Relaxed structures from a DFT study of an O vacancy near the interface of amorphous Al2O3 on amorphous InGaZnO4

They can include metastable forms and reference structures, such as a clean host or a free molecule. Learned potentials proposed many of the starting structures, and made any amorphous part.

A periodic cell (Al104Ga40In40O315Zn40), relaxed in HSE06:
539
Lattice="11 11 0 -11 11 0 0 0 25.6374" pbc="T T T"
O -3.42 9.474 0.244
O 7.586 9.484 0.237
O 0.279 9.915 0.232
O 0.248 20.905 0.228
Ga -2.71 3.733 0.276
Ga -2.719 14.749 0.301
In 2.583 3.962 0.483
In 2.587 14.942 0.485
O -5.307 7.19 0.629
O 5.711 7.194 0.64
Zn -4.158 11.233 0.564
Zn 6.856 11.244 0.573
Zn -7.439 11.537 0.638
Zn 3.638 11.522 0.693
O -2.019 5.31 1.032
O -2.015 16.325 1.044
In -0.046 6.116 1.126
In -7.431 7.52 1.058
In 3.59 7.523 1.079
O 1.395 7.69 1.114
In -1.592 9.082 1.105
Ga -5.311 16.31 1.095
Ga 5.683 16.307 1.071
In -0.042 17.133 1.14
O 1.383 18.71 1.099
In -1.593 20.071 1.094
O -5.128 14.231 1.183
O 5.875 14.239 1.162
O 3.837 5.405 1.292
O 3.83 16.401 1.292
O -7.659 9.762 1.511
O -1.951 2.665 1.594
Zn -0.038 2.862 1.6
O 3.351 9.745 1.555
O -7.949 13.21 1.588
O 3.085 13.214 1.617
O -1.972 13.681 1.62
Zn -0.06 13.877 1.633
O 0.39 0.937 1.713
O 0.391 11.958 1.734
Zn -9.528 9.64 1.817
Zn 1.481 9.63 1.82
O -5.374 11.318 2.114
O 5.592 11.325 2.101
O 0.902 4.447 2.169
O 0.886 15.456 2.196
O -1.309 7.487 2.527
Ga 5.801 13.078 2.535
O -1.309 18.498 2.533
O 8.865 10.472 2.633
Ga -5.175 13.064 2.557
O -2.14 10.467 2.653
O -4.614 5.579 2.865
Zn -2.554 5.749 2.881
O -4.606 16.574 2.882
Zn -2.548 16.746 2.899
O -6.655 7.731 3.079
O 4.367 7.717 3.099
Ga -0.575 11.282 3.133
Ga 10.436 11.277 3.122
In -6.6 9.908 3.339
In 4.387 9.896 3.391
Ga -8.108 12.983 3.385
Ga 2.888 12.982 3.406
Zn -2.187 2.789 3.507
O 0.465 9.69 3.501
Zn -2.199 13.793 3.542
O 0.475 20.699 3.521
O 1.142 6.684 3.701
O 1.128 17.7 3.725
O 7.132 12.908 3.806
Ga 1.377 4.828 3.941
Ga -0.192 7.924 3.943
O -3.872 12.885 3.868
O -6.371 13.634 3.875
O 4.629 13.648 3.876
O -8.036 11.289 4.029
Zn -5.956 15.65 4.034
Zn 5.016 15.669 4.003
Ga 1.361 15.836 3.959
Ga -0.204 18.947 3.959
O 2.967 11.295 4.077
O -1.786 4.509 4.224
O 1.695 2.949 4.335
Zn 2.952 7.093 4.287
In -4.921 7.365 4.292
In 6.085 7.372 4.311
O -4.842 9.437 4.324
O 6.166 9.449 4.332
O -1.804 15.517 4.255
Zn 2.94 18.12 4.286
In 7.623 10.901 4.396
O -0.912 12.497 4.439
O 1.71 13.953 4.372
O -0.929 1.456 4.459
In -3.385 10.884 4.459
O 3.235 5.145 4.563
O 3.218 16.165 4.569
Zn 1.696 10.116 4.999
Zn -9.287 10.171 5.033
O -3.069 6.945 5.072
O -3.081 17.946 5.106
O -7.928 8.824 5.181
O 3.064 8.787 5.183
Ga -5.274 13.296 5.512
Ga 5.725 13.326 5.493
O -4.801 15.101 5.546
O 6.165 15.139 5.537
Zn 0.083 2.776 5.6
Zn 0.081 13.757 5.627
O -0.292 8.039 5.739
O 0.806 4.783 5.819
O 0.787 15.77 5.828
O -0.337 19.039 5.754
In -2.784 5.009 5.93
O -2.054 10.137 5.859
O 8.864 10.108 5.865
In -2.824 16.006 5.958
O -5.872 6.79 6.118
O -4.4 11.823 6.148
O 6.674 11.89 6.082
O 5.151 6.797 6.151
In 2.753 3.896 6.282
In 2.758 14.91 6.281
O 4.118 13.203 6.543
O -6.873 13.21 6.561
Zn 0.257 17.407 6.64
Zn 0.314 6.425 6.664
In -2.254 8.198 6.682
In -2.266 19.183 6.731
O -10.054 10.601 6.786
O 1.007 10.637 6.759
In -7.021 8.278 6.933
In 3.951 8.226 6.976
O 1.434 2.42 7.114
O -1.287 2.483 7.122
In 9.935 11.39 7.06
Zn 2.74 11.815 7.103
In -1.069 11.346 7.193
O -1.297 13.461 7.156
O 1.464 13.453 7.163
O -1.564 6.218 7.35
Zn -8.245 11.846 7.273
O 4.257 10.317 7.378
Zn 5.606 16.297 7.385
O -1.597 17.196 7.377
Zn -5.393 16.386 7.478
O 1.838 7.507 7.6
O -6.904 10.326 7.639
O 1.775 18.482 7.555
O -3.557 4.389 7.769
O -3.998 8.774 7.801
Ga 0.93 9.107 7.818
In 6.417 10.763 7.789
O -3.606 15.432 7.841
O 3.936 4.471 7.907
O 7.048 8.741 7.924
O 3.927 15.401 7.949
Ga 0.867 20.079 7.866
In -4.7 10.82 7.951
O -0.799 8.894 8.434
O 8.387 11.33 8.514
In 8.033 13.515 8.532
Ga 4.356 13.629 8.481
Ga -6.615 13.748 8.471
O -0.834 19.802 8.539
O -2.668 11.36 8.594
In -2.978 13.555 8.556
In 0.223 2.995 8.744
O 6.027 12.834 8.657
O -4.992 12.883 8.75
In 0.224 13.995 8.752
Zn -2.396 5.462 8.979
O -6.825 7.975 9.002
Zn -2.449 16.518 9.03
O 4.211 8.241 9.086
O 3.271 12.108 9.106
Ga 3.874 10.137 9.243
O -7.849 12.532 9.206
O -0.132 0.96 9.308
O 1.977 9.653 9.331
O -0.12 11.936 9.265
O -5.048 5.912 9.353
O 5.903 6.045 9.438
O -9.099 9.649 9.35
Zn 2.228 18.175 9.424
Ga -7.208 9.738 9.507
O -1.559 3.768 9.648
Zn 2.27 7.496 9.602
In -4.661 7.967 9.586
In 6.285 8.084 9.743
O -1.503 14.843 9.655
O -5.405 10.151 9.947
Zn -9.39 11.463 9.927
O 1.596 3.905 9.973
Ga -0.983 7.959 10.049
O 5.615 10.354 9.98
Zn 1.564 11.417 10.022
O 1.532 14.763 10.14
O -2.626 7.044 10.158
Ga -1.005 18.863 10.161
O 4.475 14.298 10.339
O 0.474 6.927 10.429
O -6.415 14.438 10.383
Ga 4.72 16.134 10.44
O -2.655 17.964 10.352
In 9.339 11.154 10.487
In -1.696 11.314 10.529
O 0.509 17.869 10.452
Ga 4.711 5.263 10.57
Zn 5.99 12.333 10.581
O 7.918 12.695 10.697
O -3.064 12.911 10.723
Zn -5.011 12.961 10.779
O 3.177 17.247 10.813
O 3.196 6.364 10.862
Ga 2.83 2.874 10.974
O -1.254 9.412 11.249
Ga 2.847 13.858 11.154
O -1.314 20.297 11.355
O -7.558 9.278 11.52
In 1.211 5.25 11.605
O -8.949 12.311 11.575
O 2.06 12.287 11.644
In -1.897 3.015 11.723
In -1.792 14.224 11.722
In 1.3 16.295 11.684
O -5.051 8.199 11.815
Zn -3.433 6.311 11.893
O 3.351 9.299 11.897
Ga -6.751 7.365 11.976
O 5.854 8.363 12.037
Zn -5.712 10.282 11.956
O -5.672 5.762 12.118
Ga 4.159 7.444 12.114
Zn -3.529 17.199 12.132
O -0.067 3.587 12.291
O 5.341 5.813 12.279
Zn 4.995 10.282 12.3
O -5.726 12.191 12.314
O 5.154 12.19 12.288
O -0.864 12.284 12.299
O 2.843 4.053 12.423
O -2.945 4.601 12.464
O 10.053 11.921 12.478
O 2.826 15.054 12.52
O -0.361 15.403 12.535
O -3.29 15.352 12.6
Ga 0.839 1.219 12.894
Ga -8.836 9.079 12.884
Ga -1.229 8.888 13.02
Ga 0.866 12.231 13.027
O -2.685 7.731 13.158
Ga -1.274 19.856 13.174
O -2.763 18.688 13.342
O 0.491 19.132 13.296
O 0.48 8.25 13.434
Ga 2.221 9.108 13.358
Zn 4.305 15.704 13.517
O 3.177 18.604 13.46
Zn 4.263 4.598 13.571
O 0.59 5.541 13.62
O 3.127 7.343 13.584
Ga -4.349 8.252 13.693
O -9.447 10.611 13.704
Ga 5.945 12.95 13.717
O 7.805 13.139 13.748
Ga 6.62 8.426 13.843
O -4.899 9.971 13.836
O 1.404 10.74 13.935
Al 0.017 3.933 14.08
Al -3.311 4.082 14.117
O 6.228 10.193 14.096
Ga -5.242 12.54 14.077
O 5.871 14.737 14.053
O -3.359 13.011 14.16
O 1.207 16.457 14.184
O 0.78 2.307 14.325
O 0.761 13.512 14.303
Al -3.429 14.861 14.3
Al 0.001 15.124 14.27
O -1.514 10.015 14.45
Al 0.545 6.919 14.628
O -5.448 14.397 14.599
O 9.575 9.928 14.662
Al 0.739 18.058 14.711
O -1.619 3.768 14.835
In 9.261 12.045 14.801
O -1.675 14.889 14.926
O -5.414 7.526 14.987
In -1.819 12.001 15.049
O -3.595 5.605 15.067
O 3.024 9.243 15.132
O -7.517 9.517 15.127
Al -5.991 10.455 15.141
O -3.716 16.484 15.136
Al -7.28 7.604 15.282
O 5.684 7.633 15.294
O 4.032 16.729 15.258
O 4.057 5.69 15.378
Al 3.513 7.503 15.369
Al -9.034 10.42 15.446
O 5.265 12.463 15.411
O -0.915 7.229 15.547
O -0.794 18.197 15.568
O 2.983 3.404 15.746
Al 1.874 10.447 15.694
Al 6.121 10.947 15.704
O 1.853 6.757 15.762
O 2.959 14.442 15.759
O 2.039 18.117 15.848
Al -5.24 5.864 15.877
Al -1.169 8.994 15.892
Al 2.349 16.159 15.867
Al 1.352 2.466 16.044
O 0.619 4.209 15.966
Al 5.72 5.842 15.995
Al -2.403 17.458 15.979
Al 2.338 5.042 16.069
Al 1.324 13.539 16.081
Al -2.532 6.559 16.19
O 7.776 11.326 16.221
O -8.769 11.94 16.196
O 0.506 15.215 16.202
Al -1.122 19.946 16.206
O 8.187 8.222 16.303
O -2.799 8.378 16.333
O 2.159 12.028 16.301
Al -6.384 14.056 16.295
O 0.62 20.583 16.255
O 0.375 9.7 16.407
Al 4.519 13.852 16.39
O -0.513 1.852 16.49
O -0.578 12.874 16.493
Al -1.236 3.579 16.657
O -5.451 9.913 16.725
O -2.805 10.972 16.699
Al -1.242 14.592 16.732
O 5.479 9.759 16.824
O 5.648 15.207 16.783
Al 6.554 8.297 16.971
O -5.371 15.307 17.028
Al -3.785 9.562 17.137
O -2.017 5.152 17.195
O -3.046 13.813 17.236
O 8.018 13.867 17.188
O -2.137 16.178 17.218
O -4.175 6.349 17.35
O -6.959 7.669 17.256
O 3.849 7.662 17.284
O -4.373 17.514 17.446
Al -3.763 4.424 17.596
O -8.134 10.181 17.728
O 2.654 10.188 17.678
O -6.591 12.947 17.69
Al -3.752 15.382 17.688
O 2.447 16.275 17.69
O 2.437 5.194 17.832
Al -6.671 9.274 17.843
Al 4.107 9.309 17.835
Al 7.858 12.218 17.753
Al -3.032 12.215 17.944
O 4.218 13.002 17.903
O 1.564 2.548 17.973
Al -8.259 12.065 18.003
Al 1.128 20.608 17.974
Al 0.893 9.629 18.139
Al 2.581 12.089 18.143
O 1.478 13.611 18.068
Al 2.734 17.916 18.206
Al 2.635 6.864 18.333
O -0.868 20.104 18.289
O -0.647 3.511 18.469
O 1.309 7.973 18.548
O -0.753 14.54 18.541
Al 1.133 15.375 18.533
Al -0.109 1.764 18.552
O 6.44 11.604 18.61
O 1.378 18.993 18.55
Al 1.116 4.277 18.672
O 6.798 8.601 18.725
O -4.045 8.802 18.709
O -0.822 9.178 18.737
O -4.474 11.538 18.692
O 9.298 11.829 18.698
O -10.153 11.168 18.753
Al -0.104 12.871 18.806
O 0.077 16.791 18.808
O 0.851 11.263 18.883
O 0.118 5.753 18.965
Al -3.785 7.011 18.991
O -1.668 11.976 19.005
Al -1.583 5.061 19.19
Al -1.56 16.107 19.239
Al -3.785 17.88 19.183
Al -0.29 18.474 19.217
O -3.492 4.668 19.331
O -2.07 6.87 19.259
Al -0.333 7.468 19.312
Al -5.848 12.581 19.365
Al 5.076 12.577 19.435
O -3.51 15.807 19.378
O -2.049 17.908 19.366
Al 9.467 10.287 19.532
O -6.364 9.366 19.634
O 4.526 9.365 19.604
O -7.57 11.961 19.73
Al 6.361 10.045 19.771
Al -1.507 10.401 19.797
O 3.467 17.785 19.848
O 3.43 6.744 19.915
O 3.319 11.913 19.862
Al -4.595 10.056 19.951
O -4.995 6.5 20.204
O 1.901 4.204 20.326
O 1.873 15.313 20.267
O 0.474 1.903 20.363
O 5.942 6.448 20.353
O -4.995 13.852 20.388
O 5.938 13.857 20.42
O 8 10.224 20.456
O 0.502 12.962 20.535
Al -10.055 11.183 20.637
Al -6.151 7.794 20.717
Al 4.814 7.801 20.727
O -2.992 10.322 20.656
Al 6.209 15.701 20.695
O -8.88 9.818 20.8
Al 1.003 11.236 20.793
O 5.551 11.406 20.843
Al -4.851 15.675 20.791
O -1.246 4.739 20.93
O 2.067 9.773 20.853
Al 3.748 10.51 20.921
Al -7.223 10.572 20.864
O -5.454 11.436 20.888
O -1.201 15.75 20.948
O 0.136 18.516 20.942
Al 2.936 5.475 21.032
O 0.077 7.508 21.035
Al 2.954 16.542 20.974
O -0.547 21.294 20.968
O -0.526 10.435 21.192
O 6.174 8.853 21.425
Al 1.285 2.972 21.451
O -4.769 8.829 21.469
Al 1.364 14.102 21.47
O 4.371 4.593 21.616
O 4.389 15.669 21.573
Al 1.688 19.206 21.729
Al 0.035 5.794 21.792
Al 1.648 8.184 21.784
Al -4.4 12.72 21.801
Al 6.575 12.732 21.769
Al 0.072 16.833 21.802
O -7.379 8.223 21.98
O 3.598 8.232 22.005
O 1.805 6.272 22.118
Al 7.593 9.66 22.078
O 1.838 17.321 22.102
Al -3.389 9.649 22.229
O -2.736 13.381 22.238
O 8.251 13.372 22.199
O -3.813 4.915 22.255
O -3.806 15.897 22.296
Al -2.145 4.211 22.365
Al -2.12 15.244 22.388
O -10.04 11.482 22.451
O -8.314 13.444 22.474
O 2.737 13.516 22.483
O 0.422 3.954 22.604
O 1.059 11.48 22.601
O 0.489 15.047 22.639
O -7.163 10.939 22.695
O 3.873 10.959 22.719
Al -0.41 21.237 22.798
O 9.047 9.088 22.931
Al -0.357 10.271 22.95
Al -6.877 14.388 22.897
Al 4.174 14.473 22.877
O -4.035 11.14 23.03
O 6.996 11.142 22.957
O -1.206 5.948 23.095
O -1.923 9.098 23.051
O -5.385 13.472 23.086
O 5.631 13.494 23.083
O -1.209 16.987 23.065
O 0.766 19.879 23.233
O 0.775 8.855 23.296
Al -8.572 11.835 23.261
Al 2.524 11.92 23.337
O -5.955 6.462 23.584
O 5.036 6.46 23.591
Al -6.859 7.912 23.617
Al 4.149 7.92 23.632
Al -4.409 5.776 23.693
Al -5.687 10.843 23.68
Al 5.36 10.835 23.669
Al -4.42 16.776 23.717
Al -1.729 18.495 23.75
Al -1.705 7.467 23.783
Al 8.682 12.719 23.812
Al -2.286 12.758 23.854
O 9.976 11.518 24.112
O -1.706 3.541 24.161
O -3.415 7.183 24.185
O -5.64 9.143 24.229
O 5.376 9.144 24.229
O -0.997 11.565 24.197
O -1.671 14.569 24.179
O -3.417 18.183 24.188
Al 0.083 3.906 24.298
Al 0.117 14.941 24.323
O -6.948 14.507 24.661
O 4.069 14.533 24.653
O 2.816 19.042 24.734
O 2.84 8.041 24.765
O -8.881 11.512 24.919
Al 1.054 8.39 25.025
O 2.193 11.574 24.995
Al -5.29 13.687 24.992
Al 5.719 13.691 24.974
Al 1.032 19.406 24.987
O -4.311 4.614 25.069
O -5.844 11.859 25.123
O 5.185 11.857 25.105
O -3.505 12.983 25.145
O 7.498 12.961 25.135
O -4.319 15.618 25.095
O 0.996 5.097 25.198
Al -4.445 8.23 25.191
Al 6.564 8.236 25.194
O 1.014 16.137 25.224
O -0.742 18.683 25.211
O 0.523 2.539 25.309
O -0.732 7.668 25.252
O 0.576 13.584 25.344
Al 0.417 0.722 25.471
Al 0.477 11.755 25.512
